Relaxed structures: HfTi3P2

In HfTi3P2, every Hf atom was replaced by Sc, Nb or Ta. Each began in the structure of HfTi3P2, and the atoms and the lattice relaxed within its symmetry.

HfTi3P2 (I4mm), relaxed in PBEsol (our DFT code):
{"group": "I4mm", "cell": {"a": 3.589, "c": 13.978}, "sites": [["Hf", "2a", 0, 0, 0.9992], ["P", "2a", 0, 0, 0.1853], ["P", "2a", 0, 0, 0.4506], ["Ti", "2a", 0, 0, 0.6398], ["Ti", "4b", 0, 0.5, 0.3163]]}

HfTi3P2 (I4mm), relaxed in MS-PBEl (VASP):
{"group": "I4mm", "cell": {"a": 3.631, "c": 14.065}, "sites": [["Hf", "2a", 0, 0, 0.999], ["P", "2a", 0, 0, 0.185], ["P", "2a", 0, 0, 0.451], ["Ti", "2a", 0, 0, 0.6397], ["Ti", "4b", 0, 0.5, 0.3164]]}

HfTi3P2 (I4mm), relaxed in r2SCAN+SOC (our DFT code):
{"group": "I4mm", "cell": {"a": 3.621, "c": 14.07}, "sites": [["Hf", "2a", 0, 0, 0.9992], ["P", "2a", 0, 0, 0.185], ["P", "2a", 0, 0, 0.4508], ["Ti", "2a", 0, 0, 0.64], ["Ti", "4b", 0, 0.5, 0.3163]]}

HfTi3P2 (I4mm), relaxed in HSE06 (our DFT code):
{"group": "I4mm", "cell": {"a": 3.613, "c": 14.032}, "sites": [["Hf", "2a", 0, 0, 0.9997], ["P", "2a", 0, 0, 0.1856], ["P", "2a", 0, 0, 0.4502], ["Ti", "2a", 0, 0, 0.6399], ["Ti", "4b", 0, 0.5, 0.3161]]}

HfTi3P2 (I4mm), relaxed in optB88-vdW (CP2K):
{"group": "I4mm", "cell": {"a": 3.631, "c": 14.131}, "sites": [["Hf", "2a", 0, 0, 0.9992], ["P", "2a", 0, 0, 0.1845], ["P", "2a", 0, 0, 0.4515], ["Ti", "2a", 0, 0, 0.6402], ["Ti", "4b", 0, 0.5, 0.3161]]}

ScTi3P2 (I4mm), relaxed in MS-PBEl (VASP):
{"group": "I4mm", "cell": {"a": 3.667, "c": 14.101}, "sites": [["P", "2a", 0, 0, 0.1851], ["P", "2a", 0, 0, 0.4506], ["Sc", "2a", 0, 0, 0.999], ["Ti", "2a", 0, 0, 0.6417], ["Ti", "4b", 0, 0.5, 0.3156]]}

ScTi3P2 (I4mm), relaxed in r2SCAN+SOC (our DFT code):
{"group": "I4mm", "cell": {"a": 3.649, "c": 14.069}, "sites": [["P", "2a", 0, 0, 0.1847], ["P", "2a", 0, 0, 0.4511], ["Sc", "2a", 0, 0, 0.9989], ["Ti", "2a", 0, 0, 0.6415], ["Ti", "4b", 0, 0.5, 0.3157]]}

ScTi3P2 (I4mm), relaxed in optB88-vdW (CP2K):
{"group": "I4mm", "cell": {"a": 3.647, "c": 14.105}, "sites": [["P", "2a", 0, 0, 0.1835], ["P", "2a", 0, 0, 0.4524], ["Sc", "2a", 0, 0, 0.9988], ["Ti", "2a", 0, 0, 0.6412], ["Ti", "4b", 0, 0.5, 0.3159]]}

NbTi3P2 (I4mm), relaxed in PBEsol (our DFT code):
{"group": "I4mm", "cell": {"a": 3.567, "c": 13.662}, "sites": [["Nb", "2a", 0, 0, 0.9969], ["P", "2a", 0, 0, 0.1825], ["P", "2a", 0, 0, 0.4538], ["Ti", "2a", 0, 0, 0.6391], ["Ti", "4b", 0, 0.5, 0.3177]]}

NbTi3P2 (I4mm), relaxed in MS-PBEl (VASP):
{"group": "I4mm", "cell": {"a": 3.609, "c": 13.752}, "sites": [["Nb", "2a", 0, 0, 0.9968], ["P", "2a", 0, 0, 0.1825], ["P", "2a", 0, 0, 0.4537], ["Ti", "2a", 0, 0, 0.639], ["Ti", "4b", 0, 0.5, 0.3178]]}

NbTi3P2 (I4mm), relaxed in r2SCAN+SOC (our DFT code):
{"group": "I4mm", "cell": {"a": 3.604, "c": 13.733}, "sites": [["Nb", "2a", 0, 0, 0.9966], ["P", "2a", 0, 0, 0.1823], ["P", "2a", 0, 0, 0.454], ["Ti", "2a", 0, 0, 0.6391], ["Ti", "4b", 0, 0.5, 0.3178]]}

NbTi3P2 (I4mm), relaxed in optB88-vdW (CP2K):
{"group": "I4mm", "cell": {"a": 3.614, "c": 13.817}, "sites": [["Nb", "2a", 0, 0, 0.9966], ["P", "2a", 0, 0, 0.1821], ["P", "2a", 0, 0, 0.4543], ["Ti", "2a", 0, 0, 0.6394], ["Ti", "4b", 0, 0.5, 0.3176]]}

TaTi3P2 (I4mm), relaxed in PBEsol (our DFT code):
{"group": "I4mm", "cell": {"a": 3.563, "c": 13.625}, "sites": [["P", "2a", 0, 0, 0.1822], ["P", "2a", 0, 0, 0.4539], ["Ta", "2a", 0, 0, 0.9967], ["Ti", "2a", 0, 0, 0.6387], ["Ti", "4b", 0, 0.5, 0.318]]}

TaTi3P2 (I4mm), relaxed in MS-PBEl (VASP):
{"group": "I4mm", "cell": {"a": 3.603, "c": 13.697}, "sites": [["P", "2a", 0, 0, 0.1819], ["P", "2a", 0, 0, 0.454], ["Ta", "2a", 0, 0, 0.9965], ["Ti", "2a", 0, 0, 0.6388], ["Ti", "4b", 0, 0.5, 0.3182]]}

TaTi3P2 (I4mm), relaxed in r2SCAN+SOC (our DFT code):
{"group": "I4mm", "cell": {"a": 3.595, "c": 13.692}, "sites": [["P", "2a", 0, 0, 0.1819], ["P", "2a", 0, 0, 0.4542], ["Ta", "2a", 0, 0, 0.9966], ["Ti", "2a", 0, 0, 0.6386], ["Ti", "4b", 0, 0.5, 0.3182]]}

TaTi3P2 (I4mm), relaxed in HSE06 (our DFT code):
{"group": "I4mm", "cell": {"a": 3.583, "c": 13.656}, "sites": [["P", "2a", 0, 0, 0.1828], ["P", "2a", 0, 0, 0.4532], ["Ta", "2a", 0, 0, 0.9972], ["Ti", "2a", 0, 0, 0.6386], ["Ti", "4b", 0, 0.5, 0.3179]]}

TaTi3P2 (I4mm), relaxed in optB88-vdW (CP2K):
{"group": "I4mm", "cell": {"a": 3.605, "c": 13.765}, "sites": [["P", "2a", 0, 0, 0.1815], ["P", "2a", 0, 0, 0.4548], ["Ta", "2a", 0, 0, 0.9964], ["Ti", "2a", 0, 0, 0.639], ["Ti", "4b", 0, 0.5, 0.318]]}
